Relaxed crystal structures

KAg2BaTe4 (I4mm), relaxed in r2SCAN:
{"group": "I4mm", "cell": {"a": 4.552, "c": 24.435}, "sites": [["K", "2a", 0, 0, 0], ["Ag", "4b", 0, 0.5, 0.131], ["Ba", "2a", 0, 0, 0.7633], ["Te", "2a", 0, 0, 0.2089], ["Te", "2a", 0, 0, 0.5617], ["Te", "4b", 0, 0.5, 0.3786]]}

KBaCu2Te4 (I4mm), relaxed in r2SCAN:
{"group": "I4mm", "cell": {"a": 4.471, "c": 23.624}, "sites": [["K", "2a", 0, 0, 0], ["Cu", "4b", 0, 0.5, 0.1283], ["Ba", "2a", 0, 0, 0.7551], ["Te", "2a", 0, 0, 0.1948], ["Te", "2a", 0, 0, 0.569], ["Te", "4b", 0, 0.5, 0.3748]]}

Ag2BaGaTe4 (I-42m), relaxed in r2SCAN:
{"group": "I-42m", "cell": {"a": 7.644, "c": 8.742}, "sites": [["Ga", "2a", 0, 0, 0], ["Ba", "2b", 0, 0, 0.5], ["Ag", "4d", 0, 0.5, 0.25], ["Te", "8i", 0.2004, 0.2004, 0.1694]]}

NiPtTe2 (R-3m), relaxed in r2SCAN:
{"group": "R-3m", "cell": {"a": 3.894, "c": 40.231}, "sites": [["Pt", "6c", 0, 0, 0.3143], ["Ni", "6c", 0, 0, 0.1796], ["Te", "6c", 0, 0, 0.0511], ["Te", "6c", 0, 0, 0.459]]}

KAg2GeTe4 (I-42m), relaxed in r2SCAN:
{"group": "I-42m", "cell": {"a": 7.562, "c": 8.948}, "sites": [["Ge", "2a", 0, 0, 0], ["K", "2b", 0, 0, 0.5], ["Ag", "4d", 0, 0.5, 0.25], ["Te", "8i", 0.2011, 0.2011, 0.1612]]}

KAu2GeTe4 (I-42m), relaxed in r2SCAN:
{"group": "I-42m", "cell": {"a": 7.506, "c": 8.868}, "sites": [["Ge", "2a", 0, 0, 0], ["K", "2b", 0, 0, 0.5], ["Au", "4d", 0, 0.5, 0.25], ["Te", "8i", 0.2028, 0.2028, 0.166]]}

NaCu2GeTe4 (I-42m), relaxed in r2SCAN:
{"group": "I-42m", "cell": {"a": 6.46, "c": 11.248}, "sites": [["Ge", "2a", 0, 0, 0], ["Na", "2b", 0, 0, 0.5], ["Cu", "4d", 0, 0.5, 0.25], ["Te", "8i", 0.226, 0.226, 0.1421]]}

KCu2GeTe4 (I-42m), relaxed in r2SCAN:
{"group": "I-42m", "cell": {"a": 7.108, "c": 9.413}, "sites": [["Ge", "2a", 0, 0, 0], ["K", "2b", 0, 0, 0.5], ["Cu", "4d", 0, 0.5, 0.25], ["Te", "8i", 0.2078, 0.2078, 0.163]]}

KAg2SiTe4 (I-42m), relaxed in r2SCAN:
{"group": "I-42m", "cell": {"a": 7.507, "c": 8.916}, "sites": [["Si", "2a", 0, 0, 0], ["K", "2b", 0, 0, 0.5], ["Ag", "4d", 0, 0.5, 0.25], ["Te", "8i", 0.1977, 0.1977, 0.1544]]}

K2CuZnTe4 (I-4m2), relaxed in r2SCAN:
{"group": "I-4m2", "cell": {"a": 4.416, "c": 24.992}, "sites": [["K", "4e", 0, 0, 0.1124], ["Cu", "2c", 0, 0.5, 0.25], ["Zn", "2d", 0, 0.5, 0.75], ["Te", "4e", 0, 0, 0.3128], ["Te", "4f", 0, 0.5, -0.0002]]}

KPd2SiTe4 (I-42m), relaxed in r2SCAN:
{"group": "I-42m", "cell": {"a": 7.216, "c": 8.756}, "sites": [["Si", "2a", 0, 0, 0], ["K", "2b", 0, 0, 0.5], ["Pd", "4d", 0, 0.5, 0.25], ["Te", "8i", 0.2044, 0.2044, 0.1647]]}

TlAg2SiTe4 (I-42m), relaxed in r2SCAN:
{"group": "I-42m", "cell": {"a": 7.483, "c": 8.794}, "sites": [["Si", "2a", 0, 0, 0], ["Tl", "2b", 0, 0, 0.5], ["Ag", "4d", 0, 0.5, 0.25], ["Te", "8i", 0.1995, 0.1995, 0.1549]]}
